Relaxed point defects in Ti9Mg6N16 (Cmcm)

Each is one defect in a periodic cell, named by the atoms that it adds and removes. Nearby atoms may have rearranged, and its site needn't be the most stable one. Unless it was free, the lattice is the bulk crystal's, which may come from another functional.

One interstitial Cu atom (CuMg36N96Ti54), relaxed in r2SCAN with the lattice free:
187
Lattice="-0.0325 -10.0439 0.0907 4.4289 -15.0515 -0.0715 -1.9269 -0.3712 41.5699" pbc="T T T"
N 3.758 -15.436 0.111
N 2.282 -10.419 0.135
N 0.805 -5.403 0.158
Ti 3.881 -19.088 0.843
Ti 2.406 -14.07 0.867
Ti 0.93 -9.052 0.886
N 3.816 -22.852 1.44
N 2.341 -17.836 1.463
N 0.864 -12.816 1.484
Mg 3.883 -16.366 2.063
Mg 2.406 -11.348 2.087
Mg 0.93 -6.332 2.11
N 3.911 -19.906 2.699
N 2.434 -14.889 2.723
N 0.958 -9.871 2.749
Ti 3.927 -23.668 3.5
Ti 2.448 -18.651 3.524
Ti 0.974 -13.632 3.55
N 3.971 -17.361 3.992
N 2.494 -12.344 4.016
N 1.018 -7.326 4.039
Mg 3.991 -20.917 4.671
Mg 2.515 -15.9 4.695
Mg 1.038 -10.882 4.719
N 4.005 -24.472 5.314
N 2.529 -19.455 5.338
N 1.053 -14.438 5.361
Ti 4.073 -18.131 6.011
Ti 2.598 -13.114 6.035
Ti 1.121 -8.098 6.059
N 4.068 -21.923 6.6
N 2.592 -16.906 6.624
N 1.115 -11.889 6.649
Mg 2.666 -10.406 7.231
Mg 1.19 -5.389 7.254
Mg -0.286 -0.372 7.278
N 2.691 -13.959 7.88
N 1.214 -8.942 7.904
N -0.262 -3.925 7.928
Ti 2.585 -17.759 8.698
Ti 1.109 -12.742 8.721
Ti -0.368 -7.725 8.746
N 2.788 -11.363 9.126
N 1.311 -6.346 9.15
N -0.165 -1.329 9.174
Ti 2.869 -15.174 10.128
Ti 1.393 -10.158 10.152
Ti -0.083 -5.14 10.176
N 2.706 -18.799 10.412
N 1.23 -13.782 10.436
N -0.247 -8.764 10.46
N 3.324 -16.196 11.64
N 1.847 -11.179 11.664
N 0.371 -6.162 11.688
Ti 3.632 -22.637 12.007
Ti 2.156 -17.62 12.031
Ti 0.679 -12.603 12.055
N 3.529 -18.628 13.016
N 2.053 -13.611 13.039
N 0.577 -8.594 13.063
Mg 3.562 -15.105 13.433
Mg 2.086 -10.087 13.457
Mg 0.61 -5.07 13.48
N 3.582 -21.513 14.275
N 2.106 -16.496 14.299
N 0.629 -11.479 14.323
Ti 3.616 -17.7 14.706
Ti 2.139 -12.683 14.73
Ti 0.663 -7.666 14.754
N 3.64 -24.025 15.641
N 2.164 -19.008 15.665
N 0.688 -13.991 15.689
Mg 2.2 -15.437 16.18
Mg 0.724 -10.42 16.204
Mg -0.753 -5.403 16.227
N 2.238 -11.853 16.873
N 0.762 -6.836 16.898
N -0.714 -1.819 16.921
Ti 2.245 -18.143 17.365
Ti 0.769 -13.125 17.388
Ti -0.707 -8.108 17.412
N 2.297 -14.369 18.215
N 0.82 -9.352 18.238
N -0.656 -4.335 18.262
Mg 2.299 -20.874 18.821
Mg 0.823 -15.857 18.845
Mg -0.653 -10.84 18.869
N 2.343 -17.262 19.583
N 0.868 -12.245 19.607
N -0.61 -7.228 19.631
Ti 2.383 -13.564 19.98
Ti 0.907 -8.548 20.005
Ti -0.57 -3.531 20.029
N 2.392 -19.912 20.79
N 0.915 -14.896 20.815
N -0.561 -9.879 20.839
Ti 2.428 -16.252 21.413
Ti 0.95 -11.234 21.438
Ti -0.523 -6.216 21.462
N 2.477 -12.489 22
N 1.001 -7.471 22.02
N -0.475 -2.454 22.044
Mg 2.484 -18.954 22.725
Mg 1.007 -13.938 22.751
Mg -0.469 -8.92 22.775
N 2.518 -15.405 23.303
N 1.043 -10.388 23.324
N -0.436 -5.371 23.348
Ti 2.537 -21.668 24.06
Ti 1.064 -16.652 24.093
Ti -0.419 -11.636 24.118
N 2.577 -17.93 24.641
N 1.1 -12.915 24.669
N -0.374 -7.898 24.693
Mg 2.616 -14.365 25.244
Mg 1.142 -9.347 25.265
Mg -0.339 -4.33 25.289
N 2.623 -20.846 25.916
N 1.144 -15.827 25.94
N -0.328 -10.81 25.964
Ti 2.66 -17.117 26.596
Ti 1.185 -12.102 26.602
Ti -0.294 -7.085 26.624
N 2.681 -23.374 27.258
N 1.21 -18.354 27.279
N -0.277 -13.337 27.304
Mg 2.716 -19.818 27.859
Mg 1.232 -14.8 27.881
Mg -0.23 -9.782 27.904
N 2.753 -16.237 28.474
N 1.28 -11.237 28.489
N -0.204 -6.22 28.514
Ti 2.772 -22.477 29.224
Ti 1.29 -17.499 29.265
Ti -0.178 -12.481 29.287
N 2.808 -18.834 29.774
N 1.306 -13.809 29.792
N -0.119 -8.79 29.813
Ti 2.852 -15.102 30.524
Ti 1.392 -10.033 30.63
Ti -0.106 -5.016 30.654
N 2.857 -21.49 31.011
N 1.383 -16.483 31.053
N -0.099 -11.465 31.074
Ti 1.368 -12.721 32.021
Ti 0.014 -7.7 32.041
N 2.899 -24.1 32.107
Ti 2.912 -17.737 32.138
N 1.441 -19.055 32.25
N -0.062 -14.038 32.274
N 1.512 -12.097 33.819
N 0.032 -7.079 33.843
Cu -1.457 -8.415 33.886
N -1.44 -2.022 33.918
Mg -1.435 -5.632 34.417
Mg 1.496 -15.76 34.499
Mg 0.077 -10.745 34.527
N 1.561 -19.351 35.293
N 0.074 -14.334 35.316
N -1.391 -9.385 35.464
Ti -1.368 -3.056 35.605
Ti 1.522 -13.098 35.677
Ti 0.185 -8.077 35.698
N 1.614 -16.811 36.545
N 0.148 -11.793 36.569
N -1.331 -6.757 36.616
Mg 1.649 -20.362 37.161
Mg 0.145 -15.344 37.185
Mg -1.316 -10.346 37.248
N 1.683 -13.879 37.812
N 0.23 -8.861 37.835
N -1.257 -3.849 37.876
Ti 1.707 -17.649 38.276
Ti 0.216 -12.632 38.299
Ti -1.254 -7.587 38.306
N 1.724 -21.384 39.194
N 0.251 -16.367 39.218
N -1.227 -11.344 39.24
Mg 1.772 -14.876 39.699
Mg 0.301 -9.858 39.723
Mg -1.178 -4.845 39.752
N 1.801 -18.456 40.506
N 0.323 -13.439 40.53
N -1.152 -8.426 40.56
Ti 1.831 -22.182 40.959
Ti 0.353 -17.164 40.983
Ti -1.122 -12.147 41.01
